Relaxed surfaces of SbK2Cs (F-43m)

Miller indices refer to the conventional cell with roughly a = 8.5 Å. A slab's termination, or an adsorbate's site, needn't be the most stable one. Unless it was free, the lattice is the bulk crystal's, which may come from another functional.

A (111) slab (6 Cs, 12 K and 6 Sb atoms), relaxed in r2SCAN+rVV10 with the first 10 atoms held:
24
Lattice="6.033 0 0 0 10.4494 0 0 0 31.1577" pbc="T T F"
K 3.016 1.742 13.116
K 0 6.966 13.116
Cs 0 0 14.347
Cs 3.016 5.225 14.347
Sb 0 3.483 15.579
Sb 3.016 8.708 15.579
K 3.016 1.742 16.81
K 0 6.966 16.81
K 0 0 18.042
K 3.016 5.225 18.042
Cs 3.016 1.351 8.815
Cs 0 7.396 8.837
K 0 3.637 8.959
Sb 3.016 5.111 10.486
Sb 0 0.211 10.679
K 3.016 8.706 11.518
K 0 3.501 12.091
Cs 0 3.378 19.249
Cs 3.016 8.834 19.552
Sb 0 6.831 20.411
Sb 3.016 1.909 20.959
K 3.016 5.648 21.831
K 0 9.997 22.044
K 0 3.325 22.62

A (100) slab (8 Cs, 16 K and 8 Sb atoms), relaxed in r2SCAN+rVV10 with the first 20 atoms held:
32
Lattice="8.5319 0 0 0 8.5319 0 0 0 33.4439" pbc="T T F"
Cs 2.133 2.133 12.456
K 6.399 2.133 12.456
K 2.133 6.399 12.456
Cs 6.399 6.399 12.456
K 0 0 14.589
Sb 4.266 0 14.589
Sb 0 4.266 14.589
K 4.266 4.266 14.589
K 2.133 2.133 16.722
Cs 6.399 2.133 16.722
Cs 2.133 6.399 16.722
K 6.399 6.399 16.722
Sb 0 0 18.855
K 4.266 0 18.855
K 0 4.266 18.855
Sb 4.266 4.266 18.855
Cs 2.133 2.133 20.988
K 6.399 2.133 20.988
K 2.133 6.399 20.988
Cs 6.399 6.399 20.988
Cs 2.133 6.399 7.833
K 2.133 2.133 8.561
K 7.477 4.406 9.543
K 5.321 8.392 9.543
Sb 4.175 4.357 10.182
Sb 0.091 8.441 10.182
Sb 4.357 0.091 23.262
Sb 8.44 4.175 23.262
K 1.055 0.14 23.901
K 3.211 4.126 23.901
K 6.399 6.399 24.883
Cs 6.399 2.133 25.611

A (210) slab (14 Cs, 28 K and 14 Sb atoms), relaxed in r2SCAN+rVV10 with the first 20 atoms held:
56
Lattice="10.4494 0 0 -3.4831 15.5771 0 0 0 29.7346" pbc="T T F"
K 3.483 3.115 12.959
Sb 5.225 7.01 12.959
K 6.966 10.904 12.959
Sb -1.742 14.798 12.959
Cs 0 2.337 13.913
K 1.742 6.231 13.913
Cs 3.483 10.125 13.913
K 5.225 14.019 13.913
Sb 6.966 1.558 14.867
K 8.708 5.452 14.867
Sb 0 9.346 14.867
K 1.742 13.241 14.867
K 3.483 0.779 15.821
Cs 5.225 4.673 15.821
K 6.966 8.567 15.821
Cs -1.742 12.462 15.821
K 0 0 16.775
Sb 1.742 3.894 16.775
K 3.483 7.789 16.775
Sb 5.225 11.683 16.775
Cs 8.162 2.59 7.46
K -0.407 7.075 7.984
K 1.594 12.196 8.29
Sb -1.144 10.142 9.171
Sb 5.198 2.688 9.439
Cs 7.313 13.355 9.495
Cs 3.075 5.611 9.57
K 5.809 9.687 9.615
K 6.806 5.753 9.739
K 1.949 1.653 9.844
Sb -0.355 4.328 10.555
K 1.959 9.193 10.941
Sb 3.869 12.333 10.962
K 8.479 0.868 11.142
Cs 1.663 15.347 11.601
Cs -1.567 7.707 11.939
K 0.001 11.877 11.959
K 6.887 3.804 12.245
K 1.834 10.852 17.481
Cs 3.311 14.824 17.725
K 8.847 3.216 17.797
Cs -0.113 6.842 18.154
K 5.499 2.627 18.612
Sb 6.715 6.128 18.726
K -1.276 10.234 18.65
Sb -0.125 13.853 19.146
K 6.87 13.655 19.94
K 3.341 5.86 19.951
K 3.159 12.236 20.116
Cs 1.594 1.796 20.188
Cs 5.592 9.263 20.268
Sb 1.888 8.998 20.373
Sb 8.404 0.989 20.504
K 7.985 4.364 21.431
K 1.917 15.538 21.68
Cs -0.058 11.18 22.411

A (210) slab (14 Cs, 28 K and 14 Sb atoms), relaxed in r2SCAN+rVV10 with the first 20 atoms held:
56
Lattice="8.5319 0 0 0 19.078 0 0 0 29.7346" pbc="T T F"
Sb 0 7.631 12.959
K 4.266 7.631 12.959
K 0 17.17 12.959
Sb 4.266 17.17 12.959
K 2.133 4.769 13.913
Cs 6.399 4.769 13.913
Cs 2.133 14.308 13.913
K 6.399 14.308 13.913
Sb 0 1.908 14.867
K 4.266 1.908 14.867
K 0 11.447 14.867
Sb 4.266 11.447 14.867
Cs 2.133 8.585 15.821
K 6.399 8.585 15.821
K 2.133 18.124 15.821
Cs 6.399 18.124 15.821
K 0 5.723 16.775
Sb 4.266 5.723 16.775
Sb 0 15.262 16.775
K 4.266 15.262 16.775
Cs 6.408 2.898 7.411
K 2.17 2.516 8.206
K 1.118 11.551 8.327
Sb 8.323 0.255 9.223
Cs 6.514 15.811 9.192
Sb 3.93 9.74 9.311
Cs 1.883 6.838 9.458
K 4.811 0.024 9.739
K 6.07 7.078 9.741
K 1.883 16.445 9.897
Sb 4.466 3.786 10.668
K 3.96 12.984 10.973
Sb 0.182 13.606 10.997
K 8.208 3.881 11.086
Cs 6.591 10.583 11.686
Cs 2.145 1.076 11.963
K 1.93 10.394 12.015
K 6.527 0.981 12.199
K 6.527 2.835 17.535
K 1.93 12.499 17.719
Cs 2.145 2.739 17.772
Cs 6.591 12.31 18.049
K 8.208 19.012 18.648
Sb 0.182 9.288 18.738
K 3.96 9.909 18.761
Sb 4.466 0.029 19.067
K 1.883 6.448 19.838
K 4.811 3.792 19.996
K 6.07 15.816 19.994
Cs 1.883 16.056 20.277
Sb 3.93 13.154 20.424
Sb 8.323 3.561 20.512
Cs 6.514 7.083 20.543
K 1.118 11.342 21.407
K 2.17 1.299 21.529
Cs 6.408 0.917 22.324

A (111) slab (10 Cs, 20 K and 10 Sb atoms), relaxed in r2SCAN+rVV10 with the first 14 atoms held:
40
Lattice="6.033 0 0 0 10.4494 0 0 0 41.0096" pbc="T T F"
K 3.016 1.742 16.81
K 0 6.966 16.81
K 0 0 18.042
K 3.016 5.225 18.042
Cs 0 3.483 19.273
Cs 3.016 8.708 19.273
Sb 3.016 1.742 20.505
Sb 0 6.966 20.505
K 0 0 21.736
K 3.016 5.225 21.736
K 0 3.483 22.968
K 3.016 8.708 22.968
Cs 3.016 1.742 24.199
Cs 0 6.966 24.199
Cs 0 3.756 7.967
Cs 3.016 8.848 8.005
K 0 0.189 9.776
Sb 3.016 1.947 10.044
K 3.016 5.445 10.035
Sb 0 7.172 10.124
K 0 3.438 11.827
K 3.016 9.083 11.891
K 0 7.05 13.64
Cs 3.016 4.771 13.88
Cs 0 0.314 13.963
Sb 3.016 8.581 15.461
Sb 0 3.612 15.637
Sb 0 10.387 25.348
Sb 3.016 5.255 25.74
K 0 3.203 26.697
K 3.016 9.007 26.812
K 0 6.369 27.667
K 3.016 2.561 28.702
Cs 0 0.082 29.186
Cs 3.016 6.119 29.822
Sb 0 3.877 30.461
Sb 3.016 9.611 31.309
K 3.016 2.847 32.183
K 0 7.28 32.157
K 0 0.668 32.622

A (210) slab (20 Cs, 40 K and 20 Sb atoms), relaxed in r2SCAN+rVV10 with the first 28 atoms held:
80
Lattice="8.5319 0 0 0 19.078 0 0 0 35.458" pbc="T T F"
Sb 0 1.908 14.867
K 4.266 1.908 14.867
K 0 11.447 14.867
Sb 4.266 11.447 14.867
Cs 2.133 8.585 15.821
K 6.399 8.585 15.821
K 2.133 18.124 15.821
Cs 6.399 18.124 15.821
K 0 5.723 16.775
Sb 4.266 5.723 16.775
Sb 0 15.262 16.775
K 4.266 15.262 16.775
Cs 2.133 2.862 17.729
K 6.399 2.862 17.729
K 2.133 12.401 17.729
Cs 6.399 12.401 17.729
K 0 0 18.683
Sb 4.266 0 18.683
Sb 0 9.539 18.683
K 4.266 9.539 18.683
K 2.133 6.677 19.637
Cs 6.399 6.677 19.637
Cs 2.133 16.216 19.637
K 6.399 16.216 19.637
Sb 0 3.816 20.591
K 4.266 3.816 20.591
K 0 13.355 20.591
Sb 4.266 13.355 20.591
Cs 0.259 16.419 7.174
K 2.197 11.662 7.622
Cs 6.155 3.395 7.657
K 6.668 11.625 7.933
K 2.108 2.389 8.01
Sb 8.034 0.52 8.908
Sb 4.29 9.574 9.143
Cs 1.89 6.849 9.378
K 4.641 18.788 9.508
Sb 0.309 13.616 9.839
K 6.157 6.882 10.153
K 3.826 14.507 10.34
Sb 3.988 3.643 10.753
K 7.693 16.666 11.013
K 0.332 3.587 11.316
K 1.887 10.79 11.384
Cs 6.552 10.941 11.697
Cs 1.851 0.398 11.938
K 6.381 1.09 12.072
K 3.935 8.391 12.745
Sb 4.548 17.116 12.721
Sb 0.054 7.743 12.796
Cs 1.975 14.486 13.548
Cs 6.272 4.904 13.696
K 2.235 4.943 13.822
K 6.344 14.372 13.848
K 2.078 0.89 21.61
K 6.501 10.32 21.636
Cs 2.006 10.359 21.762
Cs 6.241 0.776 21.91
K 8.201 6.871 22.713
Sb 4.32 7.519 22.662
Sb 0.282 17.224 22.737
K 2.115 14.172 23.386
Cs 6.117 14.864 23.52
Cs 2.286 4.321 23.761
K 6.153 4.472 24.074
K 4.598 11.676 24.142
K 3.427 17.674 24.445
Sb 8.253 11.619 24.705
K 8.092 0.755 25.118
K 1.891 8.381 25.305
Sb 4.575 1.646 25.619
K 0.375 15.552 25.95
Cs 6.156 8.413 26.08
Sb 0.024 5.689 26.315
Sb 3.768 14.743 26.55
K 6.374 12.874 27.448
K 2.402 3.638 27.525
K 6.463 3.601 27.836
Cs 1.889 11.868 27.801
Cs 4.525 17.922 28.284

A (100) slab (12 Cs, 24 K and 12 Sb atoms), relaxed in r2SCAN+rVV10 with the first 12 atoms held:
48
Lattice="8.5319 0 0 0 8.5319 0 0 0 41.9758" pbc="T T F"
Sb 0 0 18.855
K 4.266 0 18.855
K 0 4.266 18.855
Sb 4.266 4.266 18.855
Cs 2.133 2.133 20.988
K 6.399 2.133 20.988
K 2.133 6.399 20.988
Cs 6.399 6.399 20.988
K 0 0 23.121
Sb 4.266 0 23.121
Sb 0 4.266 23.121
K 4.266 4.266 23.121
Cs 2.133 6.399 7.066
K 2.133 2.133 7.925
K 7.499 4.644 8.934
K 5.299 8.154 8.934
Sb 4.193 4.453 9.496
Sb 0.073 8.345 9.496
Cs 2.133 2.133 11.656
K 2.133 6.399 11.7
K 6.399 2.133 11.837
Cs 6.399 6.399 12.161
Sb 4.159 0.121 14.251
K 0.35 0.269 14.277
K 3.916 3.997 14.277
Sb 0.107 4.145 14.251
K 6.399 6.399 16.419
Cs 6.399 2.133 16.517
Cs 2.133 6.399 16.524
K 2.133 2.133 16.723
K 6.399 6.399 25.253
Cs 6.399 2.133 25.452
Cs 2.133 6.399 25.459
K 2.133 2.133 25.556
Sb 4.373 4.387 27.725
K 8.182 4.535 27.698
K 4.616 8.263 27.698
Sb 8.425 8.411 27.725
Cs 2.133 2.133 29.815
K 2.133 6.399 30.139
K 6.399 2.133 30.275
Cs 6.399 6.399 30.319
Sb 4.339 0.187 32.48
Sb 8.459 4.079 32.48
K 1.033 0.378 33.042
K 3.233 3.888 33.042
K 6.399 6.399 34.051
Cs 6.399 2.133 34.909

A (311) slab (12 Cs, 24 K and 12 Sb atoms), relaxed in r2SCAN+rVV10 with the first 22 atoms held:
48
Lattice="10.4494 0 0 3.4831 11.5523 0 0 0 31.8148" pbc="T T F"
K 5.225 1.575 12.692
K 6.966 7.351 12.692
Sb 1.742 2.626 13.335
Sb 3.483 8.402 13.335
Cs 8.708 3.676 13.978
Cs 10.449 9.452 13.978
K 5.225 4.726 14.621
K 6.966 10.502 14.621
K 0 0 15.264
K 1.742 5.776 15.264
Sb 6.966 1.05 15.907
Sb 8.708 6.826 15.907
Cs 3.483 2.1 16.551
Cs 5.225 7.877 16.551
K 10.449 3.151 17.194
K 12.191 8.927 17.194
K 6.966 4.201 17.837
K 8.708 9.977 17.837
Sb 3.483 5.251 18.48
Sb 5.225 11.027 18.48
Cs 8.708 0.525 19.123
Cs 10.449 6.301 19.123
K 6.679 10.54 7.405
Cs 7.142 1.536 8.029
Sb 0.311 0.465 8.282
Cs 7.669 6.69 8.339
K 12.128 9.337 8.332
K 3.296 2.078 9.824
Sb 9.079 9.823 10.214
K 10.077 3.042 10.409
Sb 6.76 4.17 10.812
Cs 3.438 5.663 10.917
Cs 5.465 10.628 11.245
K 12.284 11.283 11.494
K 10.447 6.754 11.907
K 5.292 2.064 19.852
K 6.26 6.449 20.35
K 1.381 2.474 20.473
K 3.623 8.964 20.673
Sb 8.509 3.709 21.131
Sb 10.668 9.346 21.485
K 2.406 5.986 21.837
Cs 7.041 10.464 22.235
K 8.385 0.755 22.864
K 8.71 6.839 23.088
Sb 5.176 7.478 23.5
Cs 5.957 4.06 24.141
K 12.689 8.722 24.497

A (110) slab (7 Cs, 14 K and 7 Sb atoms), relaxed in r2SCAN+rVV10 with the first 12 atoms held:
28
Lattice="6.033 0 0 0 8.5319 0 0 0 34.479" pbc="T T F"
Sb 0 0 14.223
Cs 3.016 2.133 14.223
K 0 4.266 14.223
K 3.016 6.399 14.223
K 3.016 0 17.239
K 0 2.133 17.239
Sb 3.016 4.266 17.239
Cs 0 6.399 17.239
Sb 0 0 20.256
Cs 3.016 2.133 20.256
K 0 4.266 20.256
K 3.016 6.399 20.256
Cs 3.016 0.981 5.495
Sb 0 0.075 7.733
K 3.016 6.338 8.037
K 0 3.635 8.418
K 3.016 0.96 9.564
Sb 3.016 4.14 10.875
Cs 0 6.548 11.019
K 0 1.94 11.358
K 0 1.94 23.121
Cs 0 6.548 23.46
Sb 3.016 4.14 23.604
K 3.016 0.96 24.915
K 0 3.635 26.061
K 3.016 6.338 26.442
Sb 0 0.075 26.746
Cs 3.016 0.981 28.984
